Relaxed structures from a DFT study of these cases:
- a Ga dangling bond (backed by two As and one O) with Mg in place of the Ga near the interface of Al2O3 on Ga-terminated GaAs(001)
- a Ga dangling bond (backed by two As and one O) near the interface of Al2O3 on Ga-terminated GaAs(001)

They can include metastable forms and reference structures, such as a clean host or a free molecule. Learned potentials proposed many of the starting structures, and made any amorphous part.

A periodic cell (Al56As48Ga55HMgO95, charge +1, net moment 1 μB), relaxed in r2SCAN:
256
Lattice="11.3358 0 0 0 11.3358 0 -0.0466 0.1965 31.2178" pbc="T T T"
O 1.75 4.084 0.249
Ga 8.668 8.677 0.167
Ga 8.169 2.734 0.289
Ga 5.794 5.49 0.341
Ga 2.588 8.812 0.255
Ga 0.131 11.242 0.314
Ga 5.272 0.465 0.513
Ga 2.864 2.89 0.987
As 9.81 4.289 1.395
As 1.256 7.148 1.481
As 7.053 7.26 1.488
As 4.095 10.056 1.721
As 9.883 10.054 1.735
As 1.323 1.329 1.91
As 6.956 1.458 1.895
As 4.358 4.433 1.962
Ga 8.437 5.733 2.922
Ga 11.204 2.954 2.993
Ga 2.674 5.828 3.036
Ga 5.592 8.595 3.006
Ga 11.273 8.526 3.05
Ga 8.431 0.028 3.199
Ga 5.678 2.959 3.343
Ga 2.756 11.34 3.301
As 1.298 4.343 4.447
As 9.817 7.123 4.444
As 9.817 1.556 4.5
As 4.13 7.22 4.453
As 6.97 9.951 4.529
As 4.168 1.505 4.615
As 7.101 4.434 4.575
As 1.286 9.919 4.582
Ga 11.213 0.09 5.906
Ga 2.693 2.939 5.935
Ga 11.225 5.737 5.894
Ga 5.539 5.797 5.891
Ga 8.4 8.527 5.907
Ga 5.584 0.065 5.975
Ga 8.435 2.94 5.963
Ga 2.742 8.56 5.961
As 1.281 1.498 7.343
As 4.126 4.369 7.321
As 1.299 7.148 7.34
As 9.795 9.997 7.312
As 6.993 1.518 7.351
As 9.83 4.343 7.365
As 6.944 7.172 7.351
As 4.138 9.992 7.362
Ga 2.703 0.069 8.746
Ga 8.396 0.078 8.746
Ga 5.535 2.935 8.731
Ga 8.357 5.734 8.742
Ga 11.22 8.593 8.734
Ga 11.199 2.9 8.772
Ga 2.7 5.75 8.765
Ga 5.539 8.591 8.783
As 4.119 1.497 10.127
As 9.765 7.181 10.121
As 9.78 1.484 10.204
As 1.262 4.332 10.16
As 6.946 4.328 10.182
As 4.093 7.186 10.193
As 1.284 10.004 10.192
As 6.966 10.027 10.162
Ga 2.664 2.878 11.514
Ga 11.136 5.747 11.534
Ga 8.37 8.588 11.549
Ga 5.554 0.121 11.556
Ga 11.213 0.085 11.622
Ga 8.325 2.878 11.616
Ga 5.523 5.773 11.576
Ga 2.674 8.586 11.644
As 4.078 4.278 12.88
As 1.282 1.539 13.034
As 9.733 4.342 12.985
As 1.173 7.127 12.995
As 6.952 7.211 12.973
As 9.777 9.975 13.004
As 4.163 10.054 12.979
As 6.89 1.501 13.084
Ga 2.63 5.631 14.265
Ga 2.811 0.173 14.387
Ga 5.441 3.018 14.444
Ga 11.175 2.998 14.424
Ga 8.218 5.67 14.383
Ga 5.542 8.624 14.421
Ga 8.356 11.36 14.417
Ga 11.088 8.509 14.464
As 4.014 7.094 15.506
As 1.357 10.009 15.647
As 9.721 1.553 15.782
As 1.285 4.343 15.93
As 6.597 4.608 15.855
As 9.618 7.037 15.888
As 4.035 1.624 15.964
As 7.033 9.973 15.969
Ga 8.017 2.983 16.856
Ga 0.058 0.247 16.964
Ga 5.761 0.359 17.122
Ga 0.026 5.993 17.271
Ga 8.063 8.162 17.442
Ga 2.345 2.716 17.539
Ga 2.225 8.85 17.59
Mg 4.845 6.724 17.832
O 6.889 1.741 17.896
O 0.714 7.718 17.903
O 1.2 1.264 18.149
O 6.517 7.631 18.247
O 3.844 8.392 18.284
O 11.066 10.452 18.432
O 8.659 3.649 18.453
O 4.846 11.021 18.631
Al 10.968 8.749 18.845
O 11.235 5.056 18.883
O 2.907 3.842 18.972
O 9.323 8.082 18.958
O 2.184 10.049 19.234
Al 7.574 2.344 19.472
Al 1.034 11.377 19.546
Al 10.044 3.793 19.62
Al 3.896 9.67 19.558
O 4.941 6.043 19.793
Al 5.319 0.574 20.037
Al 1.357 4.729 20.022
Al 6.052 7.707 19.967
O 6.401 3.72 20.082
Al 4.454 3.813 20.083
O 9.206 2.209 20.223
O 7.007 0.71 20.33
O 0.401 3.131 20.285
O 1.961 6.524 20.254
O 4.43 2.033 20.583
O 7.457 6.808 20.586
O 0.032 8.562 20.589
O 6.387 9.367 20.574
Al 8.948 7.709 20.698
Al 7.36 5.063 20.841
O 4.297 8.257 20.823
O 10.954 11.27 20.812
O 9.139 4.779 20.885
Al 3.598 6.525 20.909
O 1.894 0.905 20.977
O 4.295 10.833 21.091
O 3.366 4.624 21.276
O 8.879 9.358 21.32
Al 7.515 10.551 21.32
Al 9.821 1.143 21.38
Al 0.644 7.019 21.396
O 0.418 5.222 21.634
Al 3.467 1.03 21.731
Al 0.985 2.254 21.668
Al 10.563 9.78 21.655
O 9.998 7.05 22.054
Al 5.15 9.32 22.157
O 8.646 0.322 22.294
Al 10.095 5.187 22.407
O 6.79 5.149 22.521
O 10.846 1.907 22.61
O 2.231 2.776 22.812
O 3.66 6.596 22.797
O 6.535 10.38 22.903
Al 3.071 4.445 23.03
O 1.129 7.644 22.991
O 6.128 7.88 23.012
O 6.725 2.103 23.296
O 4.08 0.795 23.369
O 9.073 3.839 23.35
Al 5.461 6.188 23.352
O 3.747 9.377 23.415
O 10.883 9.69 23.368
Al 7.282 3.776 23.559
O 4.693 4.408 23.661
Al 7.73 0.362 23.823
Al 2.724 7.884 23.758
Al 10.735 7.564 23.856
Al 9.911 2.446 24.031
O 10.742 5.771 24.03
Al 7.206 8.875 24.098
O 1.589 0.683 24.254
Al 5.38 1.573 24.282
Al 3.168 10.862 24.392
Al 0.492 10.666 24.516
Al 1.614 2.579 24.616
O 2.109 4.443 24.557
O 8.338 10.181 24.576
O 8.876 7.79 24.679
O 8.838 1.394 24.887
O 11.232 3.069 24.979
O 1.887 9.667 25
O 5.348 6.308 25.092
O 6.496 0.501 25.248
O 6.867 4.22 25.192
Al 5.062 4.449 25.441
Al 10.93 4.782 25.435
O 2.418 7.165 25.438
O 4.698 2.63 25.489
Al 9.58 9.372 25.506
O 11.124 8.157 25.569
O 6.168 8.961 25.622
O 10.705 10.767 25.849
O 4.068 11.381 25.87
Al 2.309 5.451 26.023
Al 1.435 8.446 26.223
O 9.444 5.127 26.342
O 2.076 2.286 26.375
Al 5.906 7.344 26.363
Al 5.717 10.524 26.399
Al 7.855 1.148 26.467
Al 9.013 7.095 26.516
Al 3.746 1.699 26.593
O 3.81 4.856 26.666
O 0.695 5.229 26.748
Al 7.658 4.569 26.753
O 7.39 6.511 26.829
O 7.965 2.781 27.069
O 8.943 8.907 27.088
O 4.658 7.238 27.596
Al 10.595 11.087 27.579
O 6.746 11.476 27.638
O 9.139 0.693 27.82
Al 0.905 2.301 27.778
O 6.089 4.531 27.808
O 2.136 9.008 27.756
O 4.859 9.841 27.848
O 0.756 0.556 28.036
O 10.715 3.167 28
O 9.997 6.915 28.002
Al 10.434 5.173 28.124
O 4.386 1.644 28.208
Al 4.545 5.544 28.282
Al 3.785 8.531 28.409
Al 9.06 2.645 28.458
O 11.052 9.696 28.532
O 8.657 4.52 28.754
Al 9.699 8.544 28.78
Al 4.853 11.292 28.809
Al 1.463 10.341 28.939
O 1.911 2.852 29.111
O 3.052 5.415 29.114
Al 6.978 4.856 29.311
O 3.055 11.282 29.313
Al 7.723 11.446 29.253
Al 3.168 1.716 29.533
O 0.126 5.344 29.597
O 5.706 6.03 29.743
O 8.453 9.828 29.712
Al 1.746 4.588 29.797
O 8.311 1.84 29.897
O 3.543 8.495 30.084
O 6.036 11.435 30.111
H 10.786 0.932 30.38
O 9.796 7.71 30.476
O 1.196 10.135 30.719
O 6.911 4.211 30.936
O 3.961 1.97 31.058
Ga 10.872 6.249 31.157

A periodic cell (Al56As48Ga55HMgO95), relaxed in r2SCAN:
256
Lattice="11.3358 0 0 0 11.3358 0 -0.0466 0.1965 31.2178" pbc="T T T"
Ga 8.663 8.686 0.17
Ga 2.587 8.82 0.248
Ga 8.164 2.742 0.294
O 1.748 4.093 0.255
Ga 5.791 5.498 0.347
Ga 0.128 11.247 0.315
Ga 5.267 0.468 0.509
Ga 2.859 2.892 0.986
As 9.808 4.293 1.397
As 1.255 7.155 1.482
As 7.05 7.264 1.496
As 4.093 10.056 1.719
As 9.88 10.056 1.739
As 1.318 1.331 1.911
As 6.951 1.457 1.895
As 4.353 4.434 1.963
Ga 8.431 5.729 2.929
Ga 11.194 2.951 2.999
Ga 2.665 5.824 3.039
Ga 5.583 8.591 3.014
Ga 11.265 8.524 3.055
Ga 8.422 0.024 3.203
Ga 5.669 2.954 3.346
Ga 2.748 11.335 3.302
As 9.809 7.117 4.447
As 9.807 1.548 4.506
As 1.288 4.337 4.45
As 4.118 7.213 4.458
As 6.961 9.946 4.533
As 4.158 1.497 4.616
As 7.092 4.426 4.579
As 1.276 9.914 4.584
Ga 11.199 0.078 5.916
Ga 2.68 2.927 5.941
Ga 11.212 5.726 5.902
Ga 5.524 5.784 5.898
Ga 8.386 8.514 5.915
Ga 5.57 0.053 5.982
Ga 8.421 2.926 5.973
Ga 2.724 8.548 5.969
As 1.269 1.483 7.348
As 4.112 4.353 7.325
As 1.279 7.136 7.347
As 9.78 9.981 7.318
As 6.977 1.502 7.358
As 9.816 4.329 7.37
As 6.929 7.157 7.354
As 4.122 9.977 7.363
Ga 5.516 2.913 8.745
Ga 8.375 0.054 8.758
Ga 11.184 2.883 8.781
Ga 2.683 5.734 8.771
Ga 8.334 5.711 8.751
Ga 5.518 8.571 8.791
Ga 11.191 8.569 8.754
Ga 2.685 11.381 8.757
As 4.103 1.468 10.135
As 9.727 7.157 10.136
As 9.761 1.464 10.202
As 1.248 4.317 10.162
As 6.924 4.307 10.191
As 4.077 7.163 10.196
As 1.268 9.976 10.196
As 6.941 10.001 10.171
Ga 2.651 2.857 11.517
Ga 11.111 5.725 11.542
Ga 5.533 0.089 11.581
Ga 8.304 2.849 11.625
Ga 5.497 5.747 11.595
Ga 8.311 8.547 11.58
Ga 11.188 11.392 11.622
Ga 2.655 8.555 11.658
As 4.065 4.242 12.892
As 1.259 1.518 13.013
As 9.711 4.312 12.985
As 1.155 7.093 12.995
As 6.889 7.178 13.024
As 9.742 9.942 12.986
As 4.142 10.015 12.998
As 6.876 1.473 13.096
Ga 2.583 5.561 14.264
Ga 2.768 0.144 14.374
Ga 11.136 2.94 14.419
Ga 8.197 5.628 14.4
Ga 8.336 11.314 14.423
Ga 5.442 3.002 14.474
Ga 11.089 8.521 14.452
Ga 5.446 8.562 14.502
As 3.899 6.999 15.584
As 1.322 10.023 15.649
As 9.726 1.476 15.794
As 1.242 4.272 15.916
As 6.635 4.544 15.904
As 9.626 7.003 15.858
As 4.019 1.593 15.953
As 7.017 9.927 15.975
Ga 8.056 2.916 16.853
Ga 0.079 0.215 17.011
Ga 2.439 8.319 16.991
Ga 5.758 0.339 17.107
Ga 0.012 5.937 17.262
Ga 8.14 8.143 17.447
Ga 2.34 2.689 17.544
O 0.796 7.63 17.786
O 6.894 1.708 17.911
Mg 4.916 6.642 17.853
O 1.216 1.253 18.178
O 3.795 8.334 18.244
O 6.551 7.641 18.251
O 8.715 3.601 18.439
O 11.085 10.446 18.468
O 4.837 10.967 18.603
Al 11.17 8.728 18.803
O 11.263 5.036 18.893
O 9.446 8.07 18.913
O 2.88 3.821 18.956
Al 3.782 9.629 19.448
Al 7.599 2.345 19.487
O 2.125 10.035 19.525
Al 10.072 3.788 19.635
Al 1.068 11.389 19.605
O 4.869 5.792 19.729
Al 5.367 0.525 19.992
Al 4.466 3.87 20.044
Al 1.406 4.706 20.036
Al 6.166 7.851 19.957
O 6.473 3.714 20.101
O 1.98 6.529 20.246
O 7.046 0.718 20.333
O 9.222 2.229 20.27
O 0.405 3.134 20.327
O 4.479 2.02 20.514
O 7.502 6.852 20.564
O 0.028 8.507 20.586
O 6.467 9.451 20.582
Al 9.044 7.73 20.658
O 4.449 8.18 20.726
Al 7.388 5.093 20.825
Al 3.629 6.49 20.85
O 9.165 4.812 20.879
O 10.992 11.295 20.853
O 1.927 0.972 21.024
O 4.358 10.811 21.084
O 3.276 4.582 21.268
O 8.93 9.381 21.295
Al 7.583 10.595 21.338
Al 9.859 1.166 21.412
Al 0.689 7.01 21.402
Al 10.617 9.776 21.633
Al 3.537 0.998 21.661
Al 1.008 2.288 21.719
O 0.435 5.235 21.656
O 9.997 7.065 22.086
Al 5.182 9.358 22.111
O 8.678 0.351 22.328
Al 10.108 5.214 22.411
O 6.798 5.187 22.508
O 10.862 1.928 22.656
O 3.678 6.623 22.747
O 2.184 2.842 22.894
O 6.568 10.406 22.916
Al 3.036 4.472 23.035
O 1.147 7.654 22.995
O 6.144 7.916 22.999
O 4.082 0.826 23.338
O 6.734 2.131 23.296
Al 5.467 6.226 23.322
O 9.076 3.869 23.358
O 3.76 9.397 23.375
O 10.896 9.698 23.362
Al 7.283 3.809 23.543
O 4.679 4.441 23.631
Al 2.748 7.904 23.734
Al 7.739 0.392 23.836
Al 10.743 7.586 23.846
O 10.75 5.795 24.047
Al 9.913 2.482 24.053
Al 7.211 8.916 24.088
O 1.595 0.71 24.278
Al 5.375 1.603 24.26
Al 3.17 10.893 24.356
Al 0.499 10.69 24.505
Al 1.606 2.618 24.641
O 2.108 4.503 24.594
O 8.343 10.214 24.606
O 8.88 7.819 24.69
O 8.837 1.43 24.907
O 11.226 3.101 25.02
O 1.902 9.689 24.973
O 5.34 6.339 25.067
O 6.852 4.242 25.183
O 6.492 0.54 25.251
Al 5.043 4.48 25.403
O 2.446 7.201 25.435
O 4.68 2.659 25.464
Al 10.946 4.819 25.453
Al 9.591 9.39 25.508
O 11.136 8.179 25.569
O 6.166 8.988 25.613
O 10.72 10.784 25.85
O 4.068 11.405 25.848
Al 2.321 5.497 26.047
Al 1.45 8.478 26.199
Al 5.901 7.367 26.343
O 2.079 2.316 26.393
O 9.446 5.146 26.357
Al 5.712 10.551 26.38
Al 7.851 1.179 26.471
Al 9.012 7.118 26.515
Al 3.747 1.72 26.577
Al 7.647 4.594 26.738
O 3.831 4.89 26.671
O 0.702 5.273 26.776
O 7.385 6.532 26.813
O 7.967 2.812 27.083
O 8.951 8.931 27.095
O 4.669 7.261 27.596
Al 10.593 11.104 27.577
O 6.734 11.503 27.642
O 2.138 9.037 27.743
O 9.133 0.706 27.825
Al 0.906 2.321 27.786
O 6.111 4.555 27.829
O 4.859 9.866 27.833
O 0.753 0.577 28.043
O 10.72 3.187 28.015
O 9.987 6.935 28.011
Al 10.439 5.198 28.135
O 4.39 1.67 28.195
Al 4.569 5.564 28.286
Al 3.787 8.558 28.396
Al 9.063 2.677 28.47
O 11.053 9.719 28.542
O 8.682 4.54 28.795
Al 9.701 8.565 28.783
Al 4.873 11.321 28.788
Al 1.468 10.363 28.934
O 1.914 2.867 29.121
O 3.084 5.412 29.133
Al 7 4.882 29.326
O 3.066 11.301 29.3
Al 7.73 11.464 29.25
Al 3.177 1.732 29.524
O 0.143 5.373 29.602
O 8.45 9.842 29.717
Al 1.759 4.604 29.803
O 5.729 6.062 29.753
O 8.314 1.855 29.902
O 3.533 8.505 30.07
O 6.039 11.451 30.108
H 10.774 0.936 30.385
O 9.797 7.725 30.482
O 1.204 10.155 30.716
O 6.903 4.217 30.943
O 3.961 1.978 31.056
Ga 10.873 6.261 31.161

A periodic cell (Al56As48Ga55HMgO95, charge +2), relaxed in r2SCAN:
256
Lattice="11.3358 0 0 0 11.3358 0 -0.0466 0.1965 31.2178" pbc="T T T"
Ga 8.682 8.672 0.178
Ga 8.181 2.729 0.298
O 1.778 4.092 0.259
Ga 2.603 8.802 0.256
Ga 0.144 11.229 0.32
Ga 5.803 5.485 0.358
Ga 5.286 0.453 0.515
Ga 2.883 2.881 0.986
As 9.835 4.273 1.398
As 1.284 7.13 1.486
As 7.079 7.245 1.496
As 4.122 10.033 1.723
As 9.908 10.035 1.746
As 1.349 1.313 1.907
As 6.98 1.434 1.897
As 4.381 4.41 1.972
Ga 8.467 5.713 2.919
Ga 11.231 2.933 2.99
Ga 2.703 5.804 3.039
Ga 11.303 8.505 3.05
Ga 5.622 8.571 3.008
Ga 8.459 11.342 3.201
Ga 5.706 2.933 3.342
Ga 2.783 11.32 3.294
As 1.333 4.311 4.45
As 9.853 7.095 4.444
As 9.853 1.528 4.503
As 4.176 7.181 4.458
As 7.007 9.92 4.533
As 4.201 1.473 4.613
As 7.137 4.405 4.567
As 1.321 9.893 4.578
Ga 11.252 0.059 5.901
Ga 2.73 2.903 5.931
Ga 8.468 2.914 5.949
Ga 11.265 5.707 5.884
Ga 5.59 5.755 5.896
Ga 2.784 8.527 5.939
Ga 8.442 8.493 5.904
Ga 5.619 11.366 5.965
As 1.326 1.455 7.348
As 7.032 1.485 7.336
As 4.178 4.315 7.325
As 1.353 7.114 7.323
As 4.178 9.946 7.348
As 9.845 9.958 7.314
As 9.87 4.309 7.353
As 7.005 7.126 7.361
Ga 5.575 2.865 8.736
Ga 11.23 2.864 8.748
Ga 2.754 5.712 8.737
Ga 11.291 8.556 8.719
Ga 2.746 11.344 8.735
Ga 8.436 11.385 8.717
Ga 8.436 5.701 8.754
Ga 5.58 8.541 8.758
As 4.167 1.396 10.143
As 1.309 4.295 10.12
As 9.885 7.139 10.137
As 7.007 9.987 10.123
As 9.83 1.434 10.189
As 6.998 4.28 10.162
As 4.134 7.145 10.184
As 1.343 9.952 10.213
Ga 2.662 2.792 11.439
Ga 5.575 5.72 11.534
Ga 8.466 8.597 11.466
Ga 8.374 2.828 11.576
Ga 11.295 5.729 11.568
Ga 5.577 11.316 11.584
Ga 11.26 11.378 11.616
Ga 2.734 8.53 11.664
As 4.071 4.201 12.769
As 7.048 7.217 12.848
As 9.836 4.287 12.918
As 6.949 1.403 13.035
As 1.326 1.492 13.031
As 9.822 9.938 13.004
As 1.334 7.082 13.131
As 4.218 9.9 13.098
Ga 8.383 5.732 14.193
Ga 5.374 2.838 14.255
Ga 2.837 0.114 14.396
Ga 11.23 2.981 14.412
Ga 2.825 5.512 14.363
Ga 8.402 11.326 14.427
Ga 5.712 8.454 14.484
Ga 11.103 8.468 14.483
As 6.608 4.583 15.407
As 4.783 6.378 15.598
As 1.265 10.073 15.644
As 9.657 1.643 15.773
As 1.296 4.35 15.944
As 9.582 7.013 15.911
As 4.02 1.619 15.952
As 7.066 9.973 16.012
Ga 7.928 3.102 16.888
Ga 11.308 0.312 16.985
Ga 5.758 0.391 17.109
Ga 0.009 6.002 17.295
Ga 7.992 8.151 17.479
Ga 2.3 2.737 17.558
Ga 2.066 8.981 17.619
O 6.845 1.832 17.881
O 0.629 7.762 17.91
Mg 4.684 6.783 18.033
O 3.723 8.464 18.143
O 1.155 1.288 18.156
O 6.421 7.663 18.315
O 8.613 3.757 18.448
O 11.026 10.475 18.433
O 4.842 11.055 18.619
O 11.237 5.072 18.896
Al 10.877 8.779 18.858
O 2.861 3.857 18.96
O 9.243 8.103 18.98
O 2.148 10.094 19.25
Al 7.534 2.399 19.49
Al 3.876 9.705 19.486
Al 10.029 3.845 19.624
Al 0.992 11.42 19.564
O 4.781 5.832 19.817
Al 5.286 0.624 20.038
Al 6.121 7.866 20.033
O 6.402 3.749 20.11
Al 4.392 3.92 20.083
Al 1.371 4.743 20.084
O 9.194 2.248 20.172
O 6.979 0.781 20.322
O 0.373 3.157 20.314
O 1.92 6.601 20.25
O 4.394 2.087 20.583
O 7.427 6.85 20.62
O 11.29 8.59 20.595
O 6.395 9.496 20.583
Al 8.937 7.745 20.748
O 4.372 8.242 20.69
O 10.914 11.312 20.807
O 9.12 4.819 20.893
Al 7.344 5.091 20.861
Al 3.541 6.538 20.924
O 1.864 0.928 20.981
O 4.26 10.854 21.064
O 3.138 4.615 21.281
O 8.845 9.403 21.349
Al 7.512 10.644 21.343
Al 9.801 1.211 21.368
Al 0.606 7.056 21.403
O 0.38 5.267 21.639
Al 3.438 1.068 21.73
Al 0.961 2.273 21.688
Al 10.529 9.833 21.675
O 9.963 7.076 22.09
Al 5.138 9.4 22.154
O 8.632 0.395 22.298
Al 10.072 5.209 22.428
O 6.777 5.187 22.538
O 10.821 1.94 22.617
O 2.206 2.745 22.849
O 3.665 6.683 22.754
O 6.516 10.451 22.91
Al 3.002 4.407 23.044
O 1.103 7.672 22.992
O 6.119 7.939 22.973
O 6.702 2.127 23.303
Al 5.435 6.241 23.326
O 4.067 0.8 23.354
O 9.05 3.856 23.353
O 3.725 9.409 23.375
O 10.873 9.728 23.372
Al 7.26 3.798 23.566
O 4.643 4.458 23.612
Al 7.717 0.395 23.84
Al 2.696 7.926 23.76
Al 10.714 7.573 23.875
Al 9.889 2.466 24.045
O 10.728 5.781 24.047
Al 7.203 8.896 24.097
O 1.575 0.684 24.283
Al 5.359 1.574 24.283
Al 3.153 10.883 24.386
Al 0.484 10.666 24.538
O 2.078 4.442 24.575
O 8.334 10.202 24.566
Al 1.586 2.571 24.653
O 8.861 7.809 24.684
O 8.824 1.413 24.902
O 11.209 3.078 24.997
O 1.891 9.655 24.984
O 5.331 6.341 25.062
O 6.825 4.23 25.195
O 6.487 0.526 25.261
O 4.646 2.655 25.449
Al 5.025 4.476 25.397
O 2.405 7.169 25.429
Al 10.914 4.793 25.456
Al 9.562 9.388 25.522
O 11.114 8.178 25.572
O 6.157 8.978 25.608
O 10.696 10.775 25.866
O 4.063 11.401 25.856
Al 2.295 5.462 26.038
Al 1.428 8.447 26.228
O 9.421 5.133 26.35
O 2.062 2.294 26.399
Al 5.891 7.357 26.351
Al 5.71 10.538 26.397
Al 7.846 1.161 26.485
Al 8.993 7.1 26.529
Al 3.739 1.718 26.593
O 3.813 4.876 26.652
Al 7.629 4.577 26.754
O 0.681 5.248 26.76
O 7.367 6.517 26.817
O 7.957 2.796 27.079
O 8.927 8.911 27.098
O 4.658 7.243 27.593
Al 10.59 11.093 27.598
O 6.741 11.479 27.645
O 9.132 0.698 27.828
Al 0.898 2.303 27.807
O 6.09 4.535 27.832
O 2.134 9.014 27.753
O 4.851 9.85 27.835
O 10.711 3.174 28.013
O 9.981 6.919 28.011
O 0.752 0.558 28.054
Al 10.423 5.179 28.146
O 4.389 1.651 28.202
Al 4.553 5.55 28.287
Al 3.785 8.537 28.404
Al 9.053 2.659 28.47
O 11.051 9.695 28.538
O 8.662 4.526 28.781
Al 9.697 8.547 28.792
Al 4.86 11.296 28.806
Al 1.466 10.342 28.946
O 1.914 2.852 29.13
O 3.049 5.416 29.096
Al 6.981 4.858 29.332
O 3.061 11.286 29.311
Al 7.727 11.445 29.262
Al 3.178 1.717 29.536
O 0.133 5.348 29.607
O 8.459 9.826 29.723
Al 1.754 4.592 29.805
O 5.705 6.031 29.761
O 8.313 1.841 29.905
O 3.55 8.495 30.078
O 6.041 11.429 30.11
H 10.786 0.921 30.395
O 9.811 7.709 30.487
O 1.208 10.125 30.724
O 6.92 4.209 30.955
O 3.98 1.961 31.059
Ga 10.885 6.249 31.167
